Relaxed structures from a DFT study of NF3 adsorbed on bare bixbyite In2O3(111)

They can include metastable forms and reference structures, such as a clean host or a free molecule. Learned potentials proposed many of the starting structures, and made any amorphous part.

A slab (F3In48NO72), relaxed in r2SCAN+rVV10 with the first 40 atoms held:
124
Lattice="14.3236 0 0 -7.1618 12.4046 0 0 0 25" pbc="T T F"
O -0.072 6.263 5
O 1.769 9.211 5
O -1.705 9.331 5
O 3.417 6.011 5.369
O -3.668 6.436 5.37
O 0.243 12.359 5.369
O 10.505 0.03 5.508
O 8.788 2.981 5.468
O 1.933 3.287 5.507
O 5.347 3.3 5.468
O 7.343 6.12 5.468
O 9.039 9.083 5.508
In -0.003 8.268 5.784
In 6.966 1.944 5.857
In 9.152 5.06 5.857
In 5.36 5.396 5.857
In -1.804 5.543 5.966
In 3.259 8.071 5.965
In -1.462 11.191 5.966
In 10.611 2.016 6.104
In 3.6 2.203 6.105
In 1.517 5.307 6.093
In 7.268 8.181 6.105
In -3.327 8.433 6.094
In 1.802 11.065 6.093
In 0.326 2.225 6.333
In -5.4 11.005 6.333
In 5.066 11.575 6.333
O 1.904 0.682 6.372
O 12.775 1.308 6.37
O 6.798 10.41 6.373
O 5.116 0.781 6.595
O 11.085 4.04 6.595
O 5.277 7.579 6.595
O -0.346 4.232 6.854
O 3.665 9.989 6.854
O -3.326 10.585 6.854
O 1.596 7.308 7.069
O -1.633 7.364 7.07
O 0.03 10.133 7.069
O 7.218 2.197 7.958
O 5.451 5.049 7.957
O 8.806 5.151 7.958
O 10.518 1.814 8.234
O 3.471 2.385 8.234
O 7.489 8.201 8.234
O 1.929 4.866 8.37
O -3.914 8.296 8.367
O 1.978 11.643 8.371
O 0.309 1.987 8.468
O -5.598 11.138 8.468
O 5.28 11.679 8.468
In 2.045 0.824 8.829
In 5.348 1.289 8.754
In 12.582 1.359 8.832
In 10.529 3.987 8.755
In 5.6 7.123 8.754
In 6.849 10.216 8.828
In -0.003 4.134 8.975
In 7.158 4.133 8.972
In -3.582 10.336 8.974
In 3.579 10.335 8.975
In 1.736 6.908 9.118
In -2.051 7.443 9.12
In 0.307 10.455 9.118
In 8.717 1.143 9.192
In 3.79 4.28 9.192
In 8.971 6.975 9.188
O -0.314 6.28 9.481
O 1.875 8.993 9.482
O -1.568 9.534 9.481
O -1.935 3.4 9.579
O 5.18 9.028 9.579
O -3.252 12.377 9.578
O 6.83 0.066 9.713
O 10.85 5.88 9.713
O 3.799 6.454 9.713
O 5.511 3.114 9.989
O 8.865 3.216 9.988
O 7.094 6.066 9.985
O 1.629 0.903 10.879
O 12.725 0.96 10.881
O 7.123 10.541 10.878
O 0.34 4.037 11.096
O -3.837 10.089 11.093
O 3.493 10.682 11.097
O 9.194 7.483 11.332
O 9.043 0.689 11.353
O 3.234 4.226 11.352
In -0.335 6.044 11.615
O 1.542 6.96 11.581
O -1.913 7.587 11.575
In 2.09 9.097 11.617
In -1.764 9.669 11.617
O 0.36 10.263 11.583
In 7.053 0.088 11.842
In 10.715 6.07 11.847
In 3.706 6.251 11.843
In -1.523 2.962 11.857
In 5.356 9.605 11.858
In -3.839 12.241 11.853
In 11.061 0.196 11.983
In 1.798 2.726 11.982
In 8.621 9.478 11.966
In 8.959 2.873 12.089
In 5.166 3.207 12.089
In 7.352 6.323 12.083
In 0 -0.001 12.166
O -1.941 4.981 12.443
O 3.814 8.236 12.443
O -1.881 11.595 12.439
O 6.976 2.149 12.48
O 8.97 4.969 12.48
O 5.529 5.287 12.481
O 3.662 1.833 12.582
O 10.901 2.256 12.582
O 6.919 8.313 12.588
O 0.067 2.006 12.95
O -5.46 11.34 12.95
O 5.39 11.46 12.951
N -4.32 8.765 14.235
F -3.094 9.399 14.31
F -3.95 7.417 14.379
F -4.873 9.041 15.431

A slab (F3In48NO72), relaxed in r2SCAN+rVV10 with the first 40 atoms held:
124
Lattice="14.3236 0 0 -7.1618 12.4046 0 0 0 25" pbc="T T F"
O -0.072 6.263 5
O 1.769 9.211 5
O -1.705 9.331 5
O 3.417 6.011 5.369
O -3.668 6.436 5.37
O 0.243 12.359 5.369
O 10.505 0.03 5.508
O 8.788 2.981 5.468
O 1.933 3.287 5.507
O 5.347 3.3 5.468
O 7.343 6.12 5.468
O 9.039 9.083 5.508
In -0.003 8.268 5.784
In 6.966 1.944 5.857
In 9.152 5.06 5.857
In 5.36 5.396 5.857
In -1.804 5.543 5.966
In 3.259 8.071 5.965
In -1.462 11.191 5.966
In 10.611 2.016 6.104
In 3.6 2.203 6.105
In 1.517 5.307 6.093
In 7.268 8.181 6.105
In -3.327 8.433 6.094
In 1.802 11.065 6.093
In 0.326 2.225 6.333
In -5.4 11.005 6.333
In 5.066 11.575 6.333
O 1.904 0.682 6.372
O 12.775 1.308 6.37
O 6.798 10.41 6.373
O 5.116 0.781 6.595
O 11.085 4.04 6.595
O 5.277 7.579 6.595
O -0.346 4.232 6.854
O 3.665 9.989 6.854
O -3.326 10.585 6.854
O 1.596 7.308 7.069
O -1.633 7.364 7.07
O 0.03 10.133 7.069
O 7.22 2.197 7.957
O 5.453 5.051 7.959
O 8.807 5.152 7.959
O 10.518 1.813 8.233
O 3.471 2.384 8.234
O 7.489 8.201 8.235
O 1.93 4.867 8.368
O -3.915 8.296 8.371
O 1.978 11.643 8.37
O 0.309 1.987 8.467
O -5.597 11.139 8.468
O 5.281 11.679 8.468
In 2.046 0.824 8.831
In 5.349 1.289 8.754
In 12.582 1.36 8.829
In 10.528 3.987 8.755
In 5.601 7.124 8.755
In 6.85 10.217 8.83
In -0.003 4.134 8.973
In 7.16 4.133 8.972
In -3.583 10.337 8.975
In 3.578 10.336 8.974
In 1.736 6.908 9.118
In -2.05 7.443 9.119
In 0.307 10.455 9.118
In 8.717 1.143 9.192
In 3.791 4.279 9.191
In 8.97 6.977 9.193
O -0.315 6.28 9.481
O 1.876 8.994 9.481
O -1.569 9.533 9.482
O -1.936 3.401 9.578
O 5.179 9.029 9.579
O -3.251 12.376 9.579
O 6.83 0.065 9.713
O 10.848 5.882 9.714
O 3.8 6.455 9.713
O 5.517 3.112 9.986
O 8.866 3.216 9.988
O 7.1 6.069 9.989
O 1.63 0.903 10.88
O 12.724 0.959 10.879
O 7.126 10.539 10.88
O 0.34 4.035 11.09
O -3.841 10.088 11.096
O 3.491 10.683 11.094
O 3.241 4.22 11.34
O 9.042 0.689 11.352
O 9.201 7.486 11.354
In -0.33 6.04 11.616
O 1.54 6.963 11.582
O -1.91 7.585 11.58
In 2.091 9.097 11.615
In -1.767 9.667 11.616
O 0.359 10.262 11.581
In 7.052 0.085 11.842
In 10.72 6.064 11.843
In 3.71 6.248 11.844
In -1.521 2.96 11.854
In 5.353 9.606 11.856
In -3.84 12.241 11.858
In 11.061 0.196 11.981
In 1.799 2.729 11.98
In 8.619 9.48 11.982
In 8.959 2.871 12.089
In 5.167 3.204 12.085
In 7.354 6.321 12.09
In 14.321 0 12.164
O -1.937 4.979 12.444
O 3.814 8.238 12.447
O -1.883 11.591 12.442
O 6.976 2.145 12.481
O 8.974 4.967 12.481
O 5.534 5.283 12.488
O 3.66 1.835 12.589
O 10.902 2.256 12.579
O 6.913 8.311 12.581
O 0.067 2.006 12.948
O -5.463 11.341 12.95
O 5.388 11.461 12.949
F 1.51 4.768 14.089
N 2.619 5.612 14.245
F 2.094 6.641 14.966
F 3.365 4.939 15.161

A slab (F3In48NO72), relaxed in r2SCAN+rVV10 with the first 40 atoms held:
124
Lattice="14.3236 0 0 -7.1618 12.4046 0 0 0 25" pbc="T T F"
O -0.072 6.263 5
O 1.769 9.211 5
O -1.705 9.331 5
O 3.417 6.011 5.369
O -3.668 6.436 5.37
O 0.243 12.359 5.369
O 10.505 0.03 5.508
O 8.788 2.981 5.468
O 1.933 3.287 5.507
O 5.347 3.3 5.468
O 7.343 6.12 5.468
O 9.039 9.083 5.508
In -0.003 8.268 5.784
In 6.966 1.944 5.857
In 9.152 5.06 5.857
In 5.36 5.396 5.857
In -1.804 5.543 5.966
In 3.259 8.071 5.965
In -1.462 11.191 5.966
In 10.611 2.016 6.104
In 3.6 2.203 6.105
In 1.517 5.307 6.093
In 7.268 8.181 6.105
In -3.327 8.433 6.094
In 1.802 11.065 6.093
In 0.326 2.225 6.333
In -5.4 11.005 6.333
In 5.066 11.575 6.333
O 1.904 0.682 6.372
O 12.775 1.308 6.37
O 6.798 10.41 6.373
O 5.116 0.781 6.595
O 11.085 4.04 6.595
O 5.277 7.579 6.595
O -0.346 4.232 6.854
O 3.665 9.989 6.854
O -3.326 10.585 6.854
O 1.596 7.308 7.069
O -1.633 7.364 7.07
O 0.03 10.133 7.069
O 7.218 2.198 7.959
O 5.453 5.051 7.959
O 8.806 5.154 7.958
O 10.518 1.815 8.233
O 3.471 2.385 8.235
O 7.489 8.201 8.234
O 1.929 4.866 8.371
O -3.915 8.296 8.369
O 1.976 11.642 8.368
O 0.309 1.987 8.468
O -5.598 11.139 8.468
O 5.281 11.68 8.468
In 2.045 0.824 8.831
In 5.348 1.289 8.755
In 12.581 1.36 8.831
In 10.528 3.988 8.754
In 5.602 7.124 8.755
In 6.85 10.217 8.829
In -0.003 4.133 8.975
In 7.159 4.134 8.972
In -3.584 10.336 8.974
In 3.578 10.336 8.973
In 1.736 6.907 9.118
In -2.051 7.443 9.118
In 0.306 10.454 9.119
In 8.717 1.143 9.191
In 3.791 4.28 9.194
In 8.97 6.978 9.192
O -0.314 6.28 9.482
O 1.876 8.992 9.481
O -1.57 9.532 9.48
O -1.936 3.401 9.579
O 5.18 9.028 9.577
O -3.252 12.376 9.579
O 6.828 0.063 9.713
O 10.848 5.883 9.713
O 3.801 6.453 9.714
O 5.513 3.115 9.989
O 8.865 3.222 9.986
O 7.1 6.069 9.988
O 1.628 0.902 10.881
O 12.721 0.961 10.881
O 7.126 10.54 10.878
O 0.34 4.034 11.096
O -3.841 10.087 11.094
O 3.492 10.682 11.09
O 9.043 0.697 11.34
O 3.235 4.226 11.354
O 9.201 7.487 11.352
In -0.332 6.041 11.616
O 1.543 6.958 11.581
O -1.91 7.584 11.581
In 2.091 9.098 11.615
In -1.767 9.667 11.614
O 0.357 10.257 11.579
In 7.052 0.089 11.844
In 10.719 6.065 11.843
In 3.707 6.252 11.844
In -1.525 2.958 11.859
In 5.354 9.607 11.853
In -3.839 12.238 11.856
In 11.055 0.193 11.98
In 1.799 2.724 11.983
In 8.618 9.481 11.981
In 8.96 2.873 12.085
In 5.167 3.208 12.09
In 7.353 6.324 12.089
In 7.157 12.403 12.164
O -1.94 4.979 12.442
O 3.813 8.238 12.444
O -1.884 11.589 12.447
O 6.976 2.151 12.488
O 8.973 4.969 12.481
O 5.53 5.289 12.481
O 3.664 1.832 12.582
O 10.899 2.252 12.59
O 6.913 8.314 12.579
O -5.463 11.34 12.949
O 5.385 11.46 12.948
O 0.067 2.003 12.95
F 2.272 11.315 14.082
N 0.983 11.844 14.24
F 0.356 10.859 14.941
F 8.346 0.406 15.175

A slab (F3In48NO72), relaxed in r2SCAN+rVV10 with the first 40 atoms held:
124
Lattice="14.3236 0 0 -7.1618 12.4046 0 0 0 25" pbc="T T F"
O -0.072 6.263 5
O 1.769 9.211 5
O -1.705 9.331 5
O 3.417 6.011 5.369
O -3.668 6.436 5.37
O 0.243 12.359 5.369
O 10.505 0.03 5.508
O 8.788 2.981 5.468
O 1.933 3.287 5.507
O 5.347 3.3 5.468
O 7.343 6.12 5.468
O 9.039 9.083 5.508
In -0.003 8.268 5.784
In 6.966 1.944 5.857
In 9.152 5.06 5.857
In 5.36 5.396 5.857
In -1.804 5.543 5.966
In 3.259 8.071 5.965
In -1.462 11.191 5.966
In 10.611 2.016 6.104
In 3.6 2.203 6.105
In 1.517 5.307 6.093
In 7.268 8.181 6.105
In -3.327 8.433 6.094
In 1.802 11.065 6.093
In 0.326 2.225 6.333
In -5.4 11.005 6.333
In 5.066 11.575 6.333
O 1.904 0.682 6.372
O 12.775 1.308 6.37
O 6.798 10.41 6.373
O 5.116 0.781 6.595
O 11.085 4.04 6.595
O 5.277 7.579 6.595
O -0.346 4.232 6.854
O 3.665 9.989 6.854
O -3.326 10.585 6.854
O 1.596 7.308 7.069
O -1.633 7.364 7.07
O 0.03 10.133 7.069
O 7.22 2.197 7.957
O 5.453 5.051 7.959
O 8.807 5.152 7.959
O 10.517 1.814 8.233
O 3.471 2.384 8.234
O 7.489 8.201 8.235
O 1.93 4.867 8.368
O -3.915 8.296 8.371
O 1.978 11.643 8.37
O 0.309 1.987 8.467
O -5.597 11.139 8.468
O 5.281 11.679 8.468
In 2.046 0.824 8.831
In 5.349 1.289 8.754
In 12.582 1.36 8.829
In 10.528 3.987 8.755
In 5.601 7.124 8.755
In 6.85 10.217 8.83
In -0.002 4.134 8.973
In 7.16 4.133 8.972
In -3.583 10.337 8.975
In 3.578 10.336 8.974
In 1.736 6.908 9.118
In -2.05 7.443 9.119
In 0.307 10.455 9.118
In 8.717 1.143 9.192
In 3.791 4.279 9.192
In 8.97 6.977 9.194
O -0.315 6.28 9.481
O 1.876 8.994 9.48
O -1.569 9.533 9.482
O -1.936 3.401 9.578
O 5.179 9.029 9.579
O -3.251 12.376 9.579
O 6.83 0.065 9.713
O 10.848 5.882 9.714
O 3.8 6.455 9.713
O 5.517 3.112 9.986
O 8.866 3.217 9.988
O 7.1 6.069 9.989
O 1.63 0.903 10.881
O 12.724 0.959 10.878
O 7.126 10.539 10.88
O 0.341 4.035 11.09
O -3.841 10.088 11.096
O 3.491 10.683 11.094
O 3.24 4.22 11.34
O 9.042 0.689 11.352
O 9.202 7.486 11.354
In -0.33 6.04 11.616
O 1.54 6.963 11.581
O -1.91 7.585 11.58
In 2.091 9.097 11.614
In -1.767 9.667 11.616
O 0.359 10.262 11.581
In 7.052 0.085 11.843
In 10.72 6.064 11.843
In 3.711 6.248 11.844
In -1.522 2.96 11.853
In 5.353 9.606 11.856
In -3.84 12.242 11.858
In 11.061 0.196 11.981
In 1.799 2.729 11.98
In 8.619 9.48 11.982
In 8.959 2.871 12.089
In 5.167 3.204 12.085
In 7.354 6.321 12.09
In 14.321 0 12.164
O -1.936 4.979 12.444
O 3.814 8.238 12.447
O -1.883 11.591 12.442
O 6.976 2.145 12.481
O 8.974 4.967 12.481
O 5.534 5.283 12.487
O 3.66 1.835 12.59
O 10.902 2.256 12.579
O 6.914 8.311 12.582
O 0.067 2.006 12.948
O -5.463 11.341 12.95
O 5.388 11.461 12.949
F 1.506 4.771 14.085
N 2.626 5.602 14.242
F 2.118 6.626 14.982
F 3.371 4.908 15.142

A slab (F3In48NO72), relaxed in r2SCAN+rVV10 with the first 40 atoms held:
124
Lattice="14.3236 0 0 -7.1618 12.4046 0 0 0 25" pbc="T T F"
O -0.072 6.263 5
O 1.769 9.211 5
O -1.705 9.331 5
O 3.417 6.011 5.369
O -3.668 6.436 5.37
O 0.243 12.359 5.369
O 10.505 0.03 5.508
O 8.788 2.981 5.468
O 1.933 3.287 5.507
O 5.347 3.3 5.468
O 7.343 6.12 5.468
O 9.039 9.083 5.508
In -0.003 8.268 5.784
In 6.966 1.944 5.857
In 9.152 5.06 5.857
In 5.36 5.396 5.857
In -1.804 5.543 5.966
In 3.259 8.071 5.965
In -1.462 11.191 5.966
In 10.611 2.016 6.104
In 3.6 2.203 6.105
In 1.517 5.307 6.093
In 7.268 8.181 6.105
In -3.327 8.433 6.094
In 1.802 11.065 6.093
In 0.326 2.225 6.333
In -5.4 11.005 6.333
In 5.066 11.575 6.333
O 1.904 0.682 6.372
O 12.775 1.308 6.37
O 6.798 10.41 6.373
O 5.116 0.781 6.595
O 11.085 4.04 6.595
O 5.277 7.579 6.595
O -0.346 4.232 6.854
O 3.665 9.989 6.854
O -3.326 10.585 6.854
O 1.596 7.308 7.069
O -1.633 7.364 7.07
O 0.03 10.133 7.069
O 7.213 2.224 7.942
O 5.459 5.043 7.948
O 8.811 5.168 7.951
O 10.525 1.816 8.234
O 3.468 2.389 8.227
O 7.492 8.204 8.232
O 1.924 4.87 8.376
O -3.92 8.293 8.361
O 1.984 11.642 8.361
O 0.288 1.971 8.478
O -5.603 11.137 8.473
O 5.277 11.675 8.474
In 5.607 7.106 8.733
In 2.052 0.828 8.797
In 5.345 1.295 8.75
In 10.534 3.986 8.755
In 6.849 10.218 8.795
In 12.566 1.334 8.881
In -0.005 4.13 8.98
In 7.161 4.145 8.967
In -3.576 10.332 8.969
In 3.561 10.339 8.995
In 8.695 1.158 9.142
In 1.743 6.929 9.137
In -2.046 7.442 9.117
In 0.312 10.451 9.131
In 3.789 4.282 9.181
In 8.978 6.975 9.185
O -0.316 6.27 9.482
O 1.918 9.002 9.538
O 5.188 9.02 9.532
O -1.589 9.525 9.454
O -1.935 3.362 9.616
O -3.263 12.377 9.569
O 6.81 0.084 9.675
O 10.861 5.876 9.712
O 3.817 6.441 9.695
O 5.508 3.122 9.978
O 8.864 3.258 9.968
O 7.102 6.081 9.984
O 1.65 0.934 10.846
O 7.079 10.549 10.883
O 12.666 0.865 10.966
O 0.334 4.028 11.106
O -3.839 10.097 11.093
O 9.018 0.746 11.226
O 3.598 10.672 11.158
O 3.239 4.215 11.344
O 9.21 7.492 11.34
O 0.34 10.325 11.4
O 1.561 6.951 11.548
In -0.317 6.053 11.622
O -1.901 7.596 11.571
In -1.744 9.68 11.596
In 5.369 9.475 11.711
In 7.086 0.074 11.824
In 10.732 6.074 11.841
In 3.704 6.227 11.824
In 2.067 9.125 11.75
In -3.81 12.249 11.836
In -1.542 2.961 11.87
In 0.058 0.033 12.044
In 10.907 0.203 12.044
In 1.803 2.741 11.983
In 8.633 9.486 11.966
In 8.941 2.887 12.063
In 5.176 3.195 12.082
In 7.361 6.311 12.084
O -1.927 4.991 12.447
O 3.879 8.187 12.4
O -1.871 11.598 12.432
O 6.978 2.141 12.467
O 8.982 4.98 12.481
O 5.544 5.272 12.47
O 3.656 1.835 12.584
O 10.884 2.286 12.562
O 6.939 8.318 12.573
O 0.059 1.979 12.928
O -5.479 11.363 12.907
F 5.481 11.386 13.024
F 2.621 11.963 13.708
F 1.562 9.316 13.797
N 3.119 10.212 14.546
O 2.924 10.325 15.619
